Relaxed surfaces of WP4Si2 (P63/mmc)

Miller indices refer to the conventional cell with roughly a = 3.5 Å, c = 24.9 Å. A slab's termination, or an adsorbate's site, needn't be the most stable one. Unless it was free, the lattice is the bulk crystal's, which may come from another functional.

A (0001) slab (8 P, 4 Si and 2 W atoms), relaxed in r2SCAN+rVV10:
14
Lattice="3.4421 0 0 -1.721 2.9809 0 0 0 36.8279" pbc="T T F"
P 1.721 0.994 7.374
Si 0 1.987 8.389
P 0 1.987 10.636
W 1.721 0.994 12.06
P 0 1.987 13.484
Si 0 1.987 15.73
P 1.721 0.994 16.745
P 0 1.987 20.083
Si 1.721 0.994 21.098
P 1.721 0.994 23.344
W 0 1.987 24.768
P 1.721 0.994 26.192
Si 1.721 0.994 28.439
P 0 1.987 29.454

A (21-33) slab (80 P, 40 Si and 20 W atoms), relaxed in r2SCAN+rVV10:
140
Lattice="9.1069 0 0 0.6505 25.6466 0 0 0 25.8413" pbc="T T F"
P 8.169 19.818 6.855
P 1.758 2.198 6.951
P 8.585 7.053 7.187
P 5.026 8.689 7.408
P 7.409 14.485 8.041
P 1.361 21.864 7.965
P 7.63 1.772 8.091
Si 3.372 2.93 8.123
P 3.726 5.084 8.167
P 1.899 10.795 8.192
W 1.532 6.339 8.285
Si 7.118 8.388 8.322
Si 8.333 21.487 8.294
W 0.868 19.382 8.392
Si 5.618 15.569 8.504
P 5.482 17.724 8.51
Si 0.524 2.308 8.77
P 3.606 7.637 8.809
Si 3.718 9.846 8.929
P 5.348 20.341 8.946
Si 1.912 15.307 9.007
P 3.93 14.289 9.203
W 7.54 19.115 9.2
P 7.68 10.403 9.273
P 7.377 23.35 9.274
P 4.491 1.456 9.399
P 0.605 4.529 9.407
W 7.944 6.219 9.415
P 1.98 17.506 9.525
Si 5.428 22.359 9.57
Si 0.726 9.953 9.835
Si 6.532 2.299 9.884
P 0.663 7.684 9.981
Si 7.862 15.021 10.12
Si 1.976 22.425 10.138
W 3.991 18.761 10.197
W 4.531 5.959 10.331
P 2.096 20.235 10.274
P 6.476 4.499 10.394
P 0.738 14.036 10.443
P 1.254 1.16 10.603
P 3.891 23.541 10.617
P 7.858 17.237 10.652
P 4.54 10.708 10.821
P 6.42 7.416 10.882
Si 6.495 9.672 11.073
Si 3.221 2.07 11.15
W 1.299 5.83 11.331
Si 4.579 14.814 11.328
W 0.633 18.655 11.322
P 7.858 20.21 11.251
Si 7.859 22.462 11.336
P 3.234 4.319 11.516
P 6.577 13.843 11.564
P 7.093 1.015 11.681
P 4.598 17.049 11.75
P 0.743 23.362 11.787
P 3.245 7.239 11.952
P 1.262 10.569 11.957
Si 3.228 9.515 12.214
P 4.589 20.001 12.177
Si 9.054 1.918 12.256
W 6.511 18.492 12.308
W 7.096 5.689 12.448
Si 4.542 22.268 12.438
P 9.052 4.181 12.537
Si 1.305 14.695 12.511
P 3.259 13.635 12.74
P 1.343 16.937 12.849
P 3.902 0.78 12.891
P 9.065 7.076 12.992
P 6.506 23.234 12.95
P 7.149 10.378 13.101
Si 9.102 9.319 13.33
P 1.356 19.832 13.304
Si 5.866 1.745 13.404
W 3.312 18.324 13.393
W 3.897 5.522 13.534
Si 7.179 14.498 13.627
Si 1.354 22.095 13.586
P 5.819 4.012 13.664
P 9.145 13.445 13.885
P 7.162 16.774 13.889
P 0.557 0.651 14.055
P 5.81 6.965 14.091
P 3.315 22.998 14.161
P 3.83 10.17 14.277
P 7.174 19.694 14.326
Si 2.549 1.551 14.506
W 0.668 5.358 14.519
Si 5.829 9.2 14.513
W 9.109 18.183 14.51
P 2.55 3.803 14.591
Si 7.187 21.944 14.691
Si 3.913 14.342 14.769
P 5.868 13.305 15.021
P 3.988 16.597 14.959
P 6.517 0.472 15.224
P 2.55 6.776 15.189
P 9.154 22.853 15.239
P 0.563 9.977 15.399
P 3.932 19.514 15.447
W 5.877 18.054 15.511
P 8.312 3.778 15.567
W 6.417 5.253 15.644
Si 8.431 1.588 15.704
Si 2.546 8.992 15.721
P 0.638 16.33 15.86
Si 0.575 14.06 16.006
Si 3.876 21.714 15.958
Si 4.98 1.655 16.271
P 8.428 6.507 16.317
W 2.464 17.794 16.426
P 0.696 19.484 16.434
P 5.917 22.557 16.443
P 3.031 0.663 16.568
W 2.868 4.898 16.641
P 6.478 9.724 16.638
P 2.728 13.61 16.568
Si 8.495 8.707 16.835
P 5.06 3.672 16.896
Si 6.69 14.167 16.913
P 6.802 16.376 17.032
Si 0.777 21.705 17.071
P 4.926 6.289 17.332
Si 4.79 8.444 17.338
W 0.433 4.631 17.449
Si 2.075 2.526 17.547
Si 3.29 15.625 17.519
P 8.509 13.218 17.65
W 8.875 17.674 17.556
P 6.682 18.93 17.674
Si 7.035 21.083 17.719
P 2.999 9.528 17.801
P 2.778 22.241 17.751
P 9.047 2.149 17.876
P 5.382 15.324 18.434
P 1.823 16.96 18.654
P 8.65 21.815 18.89
P 2.239 4.196 18.987

A (11-22) slab (56 P, 28 Si and 14 W atoms), relaxed in r2SCAN+rVV10:
98
Lattice="5.9619 0 0 0 25.6549 0 0 0 26.6784" pbc="T T F"
P 4.395 6.985 6.943
P 4.621 19.616 7.052
P 1.931 9.064 7.546
P 4.161 14.679 8.038
P 1.187 21.574 7.957
P 4.758 1.769 8.084
W 2.303 6.611 8.124
Si 3.984 8.726 8.207
Si 5.002 21.237 8.511
Si 0.546 2.673 8.883
Si 2.421 15.544 8.932
P 1.973 17.659 8.878
P 0.804 4.85 9.003
W 4.096 18.957 9.166
W 4.563 6.268 9.334
P 4.201 23.241 9.286
P 4.848 10.47 9.406
P 2.1 20.281 9.534
Si 0.973 9.639 9.582
P 0.749 7.462 9.752
Si 2.152 22.488 9.764
P 1.063 14.068 9.944
P 1.897 1.283 9.995
Si 4.969 15.004 10.046
Si 3.948 2.247 10.073
P 5.001 17.192 10.578
P 3.908 4.409 10.671
W 0.944 18.648 10.899
W 1.968 5.856 11.039
P 5.07 20.182 11.037
P 3.869 7.377 11.288
Si 3.958 9.629 11.324
Si 5.037 22.439 11.256
P 1.93 10.577 11.401
P 1.08 23.432 11.465
P 4.87 0.98 11.723
P 4.029 13.764 11.718
Si 2.012 14.713 11.895
Si 0.925 1.916 11.956
P 2.027 16.971 12.252
P 0.946 4.143 12.387
W 4.001 18.451 12.41
W 4.933 5.616 12.554
P 2.02 19.882 12.707
P 0.946 7.058 12.859
Si 2.034 22.122 13.046
Si 0.979 9.327 13.058
P 4.025 23.154 13.134
P 4.955 10.354 13.196
P 1.937 0.654 13.544
P 1.007 13.454 13.483
Si 3.928 1.686 13.632
Si 4.983 14.481 13.621
P 5.016 16.75 13.819
P 3.942 3.925 13.972
W 1.029 18.192 14.124
W 1.961 5.356 14.268
P 5.016 19.664 14.291
P 3.935 6.837 14.427
Si 5.037 21.892 14.722
Si 3.95 9.094 14.783
P 1.933 10.044 14.96
P 1.092 22.828 14.955
P 4.882 0.376 15.213
P 4.032 13.231 15.277
Si 0.925 1.369 15.423
Si 2.004 14.179 15.354
P 2.093 16.431 15.391
P 0.891 3.626 15.641
W 3.994 17.952 15.64
W 5.018 5.16 15.779
P 2.054 19.399 16.007
P 0.961 6.616 16.1
Si 0.993 8.803 16.632
Si 2.014 21.56 16.606
P 4.899 9.739 16.734
P 4.065 22.525 16.683
Si 3.81 1.32 16.914
P 5.213 16.345 16.926
P 3.861 3.527 17.145
Si 4.989 14.169 17.097
P 1.114 13.337 17.273
W 1.398 17.54 17.344
P 1.761 0.567 17.392
W 1.866 4.851 17.512
Si 3.541 8.264 17.746
P 5.158 18.957 17.675
P 3.989 6.149 17.8
Si 5.415 21.135 17.795
Si 0.96 2.571 18.167
Si 1.978 15.082 18.472
P 1.801 9.129 18.64
W 3.659 17.196 18.554
P 1.204 22.039 18.594
P 4.774 2.233 18.722
P 4.031 14.743 19.133
P 1.341 4.191 19.626
P 1.567 16.822 19.735

A (21-31) slab (80 P, 40 Si and 20 W atoms), relaxed in r2SCAN+rVV10:
140
Lattice="9.1069 0 0 3.2525 25.4478 0 0 0 26.0574" pbc="T T F"
P 7.397 19.36 6.946
P 4.417 1.866 7.399
Si 8.855 9.548 7.643
P 8.703 7.24 7.81
P 4.673 10.742 7.751
P 9.804 21.407 7.845
P 8.748 16.298 8.116
Si 7.651 21.185 8.171
P 6.57 4.819 8.297
P 6.53 7.668 8.447
P 1.092 1.629 8.538
Si 5.988 2.736 8.531
Si 6.58 9.92 8.526
P 7.085 14.783 8.457
W 4.541 6.134 8.613
W 9.218 18.975 8.568
P 4.754 17.712 8.707
P 6.786 23.222 8.921
P 10.272 10.769 9.046
Si 5.033 15.632 8.966
P 4.681 20.332 8.991
Si 3.099 2.264 9.119
P 2.969 4.55 9.275
W 1.257 6.314 9.328
Si 4.783 22.394 9.335
P 3.138 7.825 9.449
Si 3.356 10.072 9.382
W 6.814 19.007 9.388
Si 10.28 15.392 9.628
P 3.292 14.307 9.666
P 7.132 1.44 9.946
Si 10.408 22.356 9.906
P 10.485 17.531 10.104
Si 9.153 2.402 10.277
W 7.238 6.149 10.3
P 10.467 20.19 10.304
P 3.184 23.587 10.282
W 3.346 18.856 10.395
P 7.165 10.893 10.466
P 9.119 4.667 10.609
Si 7.203 15.109 10.712
Si 9.144 9.933 10.798
P 9.094 7.652 10.86
P 3.872 1.361 11.083
P 9.169 14.104 11.106
P 7.154 17.338 11.074
Si 7.183 22.602 11.092
W 3.987 6.098 11.172
P 7.153 20.359 11.289
P 9.191 23.492 11.449
P 3.882 10.863 11.476
Si 5.839 2.313 11.555
P 5.89 4.613 11.63
W 9.007 18.808 11.628
P 5.883 7.563 11.775
Si 3.875 15.018 11.787
Si 5.841 9.847 11.916
P 5.86 14.014 12.146
P 3.92 17.271 12.068
P 0.625 1.337 12.198
P 3.909 20.263 12.232
Si 3.868 22.539 12.219
W 9.779 6.052 12.49
W 5.825 18.751 12.537
P 2.647 4.553 12.578
P 5.844 23.541 12.63
Si 2.588 2.284 12.657
P 2.662 7.51 12.728
P 9.773 10.807 12.765
Si 2.617 9.763 12.964
Si 9.742 14.987 13.094
P 2.586 13.943 13.293
P 9.697 17.239 13.329
P 6.516 1.209 13.427
Si 9.771 22.466 13.4
W 6.535 5.999 13.521
P 9.712 20.197 13.48
W 2.58 18.697 13.568
Si 8.492 2.21 13.838
P 8.45 4.486 13.825
P 6.499 10.736 13.912
P 11.735 23.412 13.86
P 8.44 7.478 13.99
Si 6.518 14.903 14.141
Si 8.484 9.732 14.27
P 6.477 17.186 14.283
W 3.352 5.941 14.43
P 6.47 20.137 14.427
Si 6.52 22.437 14.502
P 3.169 1.258 14.608
P 8.478 13.887 14.581
P 5.206 4.39 14.768
W 8.373 18.652 14.886
Si 5.176 2.148 14.965
P 5.205 7.412 14.983
P 3.19 10.646 14.951
P 8.488 23.389 14.974
P 3.266 17.097 15.198
Si 5.157 9.641 15.345
Si 3.215 14.817 15.259
P 3.24 20.082 15.448
P 5.194 13.857 15.592
W 9.014 5.893 15.662
P 9.176 1.162 15.775
P 1.892 4.56 15.754
W 5.121 18.601 15.757
Si 3.207 22.348 15.78
P 1.874 7.219 15.953
P 5.227 23.309 16.112
Si 1.951 2.394 16.151
Si 2.08 9.358 16.429
P 9.067 10.443 16.392
P 9.222 16.925 16.609
Si 7.577 2.356 16.722
W 5.546 5.742 16.669
Si 9.003 14.677 16.676
W 11.102 18.435 16.729
P 9.391 20.2 16.782
Si 9.26 22.485 16.939
P 2.087 13.98 17.011
P 5.574 1.527 17.137
P 7.678 4.418 17.066
Si 7.326 9.117 17.092
P 7.606 7.037 17.35
W 7.818 18.615 17.444
W 3.141 5.774 17.49
Si 5.779 14.83 17.531
Si 6.372 22.014 17.526
P 11.267 23.121 17.519
P 5.275 9.966 17.6
P 5.829 17.082 17.61
P 5.79 19.931 17.76
Si 4.708 3.564 17.886
P 3.611 8.452 17.941
P 2.556 3.343 18.212
P 3.656 17.509 18.248
P 7.686 14.008 18.306
Si 3.505 15.202 18.414
P 7.942 22.884 18.658
P 4.963 5.39 19.112

A (21-31) slab (80 P, 40 Si and 20 W atoms), relaxed in r2SCAN+rVV10:
140
Lattice="9.1069 0 0 3.2525 25.4478 0 0 0 26.1331" pbc="T T F"
P 10.529 19.554 7.03
P 7.718 2.199 7.391
P 3.987 15.06 7.488
P 7.674 10.489 7.774
P 2.606 6.337 7.888
P 3.947 21.615 7.919
P 0.713 4.958 8.225
Si 2.746 16.755 8.159
Si 10.908 21.364 8.194
P 9.811 7.682 8.369
Si 9.411 2.799 8.515
P 10.144 15.089 8.546
P 4.403 1.647 8.568
P 7.825 17.998 8.581
W 3.321 19.178 8.613
W 7.757 6.295 8.709
Si 9.363 9.799 8.855
Si 7.799 22.458 8.897
P 4.339 10.916 8.999
P 9.915 23.248 8.992
Si 8.126 15.935 9.064
Si 6.393 2.317 9.163
P 6.233 4.604 9.258
W 4.493 6.257 9.359
P 6.22 7.915 9.409
Si 6.337 10.202 9.523
Si 4.637 15.278 9.536
W 10.052 19.064 9.49
P 8.05 20.451 9.559
P 6.704 14.384 9.836
P 1.319 1.476 9.967
P 4.471 17.505 10.031
Si 4.528 22.462 10
Si 3.352 2.403 10.314
W 1.412 6.213 10.291
P 6.451 23.58 10.311
P 10.367 10.961 10.448
P 4.609 20.289 10.368
W 6.489 18.864 10.475
P 3.246 4.659 10.667
Si 3.298 10.007 10.679
P 3.242 7.726 10.815
Si 10.541 15.167 10.753
P 7.171 1.413 11.107
P 3.396 14.154 11.088
P 10.392 17.377 11.145
Si 10.372 22.656 11.138
W 7.282 6.162 11.214
P 10.424 20.423 11.387
P 7.099 10.899 11.543
P 3.268 23.557 11.523
Si 9.135 2.368 11.583
P 9.162 4.656 11.636
W 3.154 18.853 11.653
P 9.153 7.619 11.787
Si 9.052 9.897 11.941
Si 7.202 15.059 11.934
P 9.19 14.07 12.202
P 7.163 17.319 12.161
P 3.918 1.378 12.251
P 7.13 20.297 12.31
Si 7.081 22.575 12.251
W 3.92 6.111 12.471
P 5.909 4.622 12.607
W 9.07 18.799 12.602
Si 5.879 2.344 12.68
P 3.854 10.844 12.711
P 9.043 23.582 12.686
P 5.917 7.568 12.762
Si 5.817 9.827 13.036
Si 3.941 15.023 13.097
P 0.714 1.267 13.448
P 5.903 14.006 13.422
P 3.84 17.281 13.371
W 9.794 6.05 13.531
P 3.848 20.227 13.527
Si 3.878 22.505 13.453
W 5.838 18.738 13.662
P 2.627 4.553 13.823
Si 2.676 2.274 13.882
P 9.674 10.779 13.931
P 5.839 23.471 13.882
P 2.594 7.531 13.972
Si 2.556 9.79 14.199
Si 9.812 14.952 14.192
P 9.711 17.231 14.346
W 6.603 5.997 14.48
P 9.702 20.193 14.497
P 6.489 1.293 14.61
P 2.658 13.951 14.59
Si 9.729 22.481 14.55
P 8.44 4.426 14.746
W 2.476 18.687 14.919
Si 8.492 2.194 14.995
P 8.472 7.472 14.988
P 6.362 10.696 15.045
P 11.694 23.436 15.026
P 6.515 17.123 15.318
Si 8.323 9.683 15.381
Si 6.46 14.842 15.454
P 6.511 20.191 15.466
W 3.269 5.985 15.659
P 8.498 13.888 15.686
P 3.307 1.27 15.822
P 5.149 4.56 15.765
W 8.345 18.636 15.842
Si 6.405 22.446 15.819
Si 5.23 2.387 16.133
P 5.286 7.344 16.102
P 8.438 23.374 16.166
P 3.053 10.465 16.297
P 1.707 4.398 16.574
W 8.813 5.786 16.643
Si 5.121 9.572 16.597
Si 3.42 14.647 16.611
P 3.537 16.934 16.724
W 5.265 18.592 16.774
P 3.525 20.245 16.875
Si 3.364 22.532 16.97
P 8.949 1.601 17.141
Si 1.631 8.914 17.07
P 5.418 13.933 17.134
Si 1.959 2.392 17.236
Si 9.502 15.05 17.278
W 11.107 18.554 17.424
W 6.436 5.671 17.52
P 1.932 6.852 17.552
P 8.72 9.76 17.588
Si 9.453 22.05 17.618
P 5.355 23.202 17.565
P 9.053 17.168 17.764
Si 7.957 3.486 17.94
P 9.044 19.891 17.909
Si 7.011 8.094 17.974
P 5.811 3.234 18.214
P 7.151 18.512 18.245
P 2.084 14.36 18.359
P 5.77 9.79 18.645
P 11.146 22.65 18.743
P 8.335 5.295 19.103

A (21-31) slab (80 P, 40 Si and 20 W atoms), relaxed in r2SCAN+rVV10:
140
Lattice="9.1069 0 0 3.2525 25.4478 0 0 0 26.1331" pbc="T T F"
P 10.532 19.546 7.031
P 7.736 2.085 7.389
P 3.957 15.054 7.507
P 7.686 10.616 7.78
P 2.629 6.314 7.891
P 3.941 21.611 7.921
P 0.705 4.946 8.236
Si 2.716 16.754 8.182
Si 10.902 21.357 8.196
P 9.808 7.694 8.385
Si 9.391 2.786 8.514
P 4.407 1.636 8.57
P 10.133 15.08 8.553
P 7.816 17.989 8.585
W 3.324 19.174 8.617
W 7.771 6.304 8.738
Si 9.329 9.807 8.854
Si 7.797 22.45 8.905
P 4.337 10.938 9.003
P 9.912 23.244 8.991
Si 6.406 2.315 9.143
Si 8.115 15.925 9.072
P 6.245 4.601 9.246
W 4.491 6.255 9.354
P 6.215 7.929 9.378
Si 6.345 10.212 9.496
W 10.051 19.056 9.489
Si 4.635 15.27 9.55
P 8.046 20.442 9.559
P 6.7 14.371 9.847
P 1.323 1.477 9.967
P 4.469 17.497 10.033
Si 4.524 22.465 10.001
Si 3.355 2.399 10.312
W 1.425 6.214 10.288
P 6.45 23.577 10.315
P 10.366 10.96 10.44
P 4.602 20.292 10.37
W 6.476 18.861 10.476
P 3.255 4.654 10.663
Si 3.295 10.01 10.674
P 3.255 7.73 10.807
Si 10.535 15.163 10.76
P 7.173 1.419 11.1
P 3.388 14.147 11.095
Si 10.37 22.652 11.137
W 7.265 6.163 11.227
P 10.39 17.374 11.15
P 10.422 20.418 11.386
P 7.099 10.896 11.531
P 3.263 23.561 11.522
Si 9.136 2.375 11.579
P 9.167 4.667 11.635
W 3.155 18.85 11.655
P 9.157 7.611 11.782
Si 9.052 9.894 11.931
Si 7.197 15.061 11.94
P 9.188 14.072 12.21
P 7.151 17.321 12.169
P 3.919 1.374 12.251
P 7.12 20.29 12.316
Si 7.078 22.57 12.256
W 3.939 6.112 12.464
P 5.914 4.611 12.611
W 9.065 18.796 12.6
Si 5.882 2.334 12.68
P 3.853 10.848 12.705
P 9.042 23.573 12.687
P 5.921 7.581 12.764
Si 5.818 9.837 13.029
Si 3.94 15.012 13.104
P 0.715 1.276 13.446
P 5.904 14.001 13.428
P 3.836 17.269 13.369
W 9.8 6.053 13.533
P 3.844 20.239 13.522
Si 3.876 22.515 13.453
W 5.818 18.737 13.669
P 2.638 4.56 13.817
Si 2.679 2.28 13.877
P 9.677 10.777 13.923
P 5.838 23.475 13.882
P 2.606 7.528 13.964
Si 2.56 9.789 14.193
Si 9.812 14.955 14.202
P 9.707 17.238 14.351
W 6.603 6 14.478
P 9.697 20.182 14.499
P 6.494 1.288 14.611
P 2.659 13.953 14.602
Si 9.728 22.474 14.554
P 8.443 4.431 14.747
W 2.493 18.687 14.906
Si 8.494 2.198 14.996
P 8.474 7.475 14.983
P 6.369 10.703 15.038
P 11.691 23.43 15.033
P 6.503 17.119 15.326
Si 8.329 9.686 15.373
Si 6.462 14.839 15.459
P 6.502 20.195 15.471
W 3.281 5.989 15.657
P 8.498 13.89 15.693
P 3.307 1.272 15.818
P 5.155 4.557 15.763
W 8.332 18.635 15.845
Si 6.402 22.45 15.821
Si 5.234 2.384 16.133
P 5.288 7.352 16.1
P 8.435 23.372 16.166
P 3.057 10.478 16.286
P 1.712 4.407 16.574
W 8.813 5.793 16.644
Si 5.123 9.58 16.583
Si 3.413 14.637 16.637
P 3.542 16.921 16.755
W 5.266 18.595 16.779
P 3.513 20.248 16.887
Si 3.351 22.534 16.99
P 8.953 1.606 17.142
Si 1.643 8.924 17.061
P 5.421 13.911 17.13
Si 1.96 2.399 17.228
Si 9.535 15.042 17.279
W 11.093 18.546 17.395
W 6.433 5.675 17.516
P 1.942 6.861 17.548
P 8.732 9.77 17.58
Si 9.474 22.063 17.619
P 5.35 23.213 17.563
P 9.056 17.155 17.748
Si 7.963 3.493 17.937
P 9.052 19.903 17.897
Si 7.041 8.096 17.951
P 5.816 3.238 18.212
P 7.128 18.535 18.243
P 2.071 14.233 18.354
P 5.8 9.796 18.626
P 11.128 22.764 18.744
P 8.333 5.303 19.102

A (11-23) slab (56 P, 28 Si and 14 W atoms), relaxed in r2SCAN+rVV10 with the first 37 atoms held:
98
Lattice="5.9619 0 0 2.9809 25.9419 0 0 0 26.376" pbc="T T F"
Si 3.975 1.263 10.969
P 7.949 19.395 11.139
P 3.975 3.464 11.416
P 6.956 13.064 11.61
Si 7.949 21.597 11.587
W 1.987 4.858 11.7
Si 4.968 14.062 11.813
P 3.975 22.595 11.789
P 3.975 6.253 11.983
P 4.968 16.263 12.26
Si 3.975 8.454 12.43
W 6.956 17.658 12.543
P 7.949 25.863 12.453
P 1.987 9.453 12.633
Si 0.994 0.92 12.656
P 4.968 19.053 12.826
P 0.994 3.121 13.103
P 3.975 12.721 13.296
Si 4.968 21.254 13.273
W 4.968 4.516 13.386
Si 1.987 13.72 13.499
P 6.956 22.253 13.476
P 0.994 5.911 13.669
P 1.987 15.921 13.946
Si 0.994 8.112 14.116
P 4.968 25.521 14.14
W 3.975 17.316 14.229
Si 3.975 0.578 14.342
P 4.968 9.11 14.319
P 7.949 18.71 14.513
P 3.975 2.779 14.79
P 6.956 12.379 14.983
Si 7.949 20.911 14.96
W 1.987 4.173 15.073
Si 4.968 13.377 15.186
P 3.975 21.91 15.163
P 3.975 5.568 15.356
P 7.472 19.375 6.89
P 1.797 1.373 7.087
P 4.952 8.19 7.336
P 3.944 21.388 7.769
Si 3.584 2.106 8.002
P 7.084 13.938 7.962
P 4.013 4.236 8.051
Si 1.029 7.628 8.136
W 3.578 18.884 8.067
Si 7.841 20.975 8.352
W 1.999 5.456 8.725
P 1.824 9.728 8.746
Si 5.321 14.843 8.731
P 3.94 6.863 8.836
P 5.032 17.023 8.821
P 4.901 0.6 9.004
Si 1.013 1.492 9.129
Si 3.918 9.036 9.168
W 7.244 18.408 9.194
P 5.128 19.626 9.743
P 7.034 22.613 9.734
P 0.971 3.624 9.845
P 3.99 13.445 9.845
Si 4.927 21.82 9.864
Si 1.919 14.361 9.971
W 5.087 5.157 10.1
P 0.927 6.705 10.499
P 1.953 16.529 10.569
Si 6.945 8.956 10.714
P 1.985 0.248 10.75
P 4.925 9.9 10.946
W 3.921 17.952 10.928
P 4.994 15.568 15.551
W 6.853 17.034 15.812
P 7.96 25.205 15.901
Si 4.084 7.728 15.974
P 1.954 8.733 16.078
P 4.952 18.485 16.137
Si 1.072 0.185 16.17
P 1.028 2.459 16.556
Si 2.087 13.162 16.746
W 4.928 3.813 16.765
Si 4.94 20.64 16.789
Si 6.385 7.343 16.917
P 7.006 21.55 16.924
P 0.938 5.22 17.003
P 4.16 12.419 17.118
P 2.054 15.347 17.096
Si 3.584 0.07 17.427
W 4.05 16.663 17.503
P 4.817 24.884 17.829
P 7.871 17.919 17.881
Si 2.366 20.031 17.903
W 2.657 3.779 17.993
Si 4.946 14.358 18.068
P 4.555 7.654 18.272
P 4.101 1.981 18.37
P 4.077 5.53 18.516
P 7.095 13.979 18.604
P 4.139 20.804 18.823
P 4.569 15.911 19.593
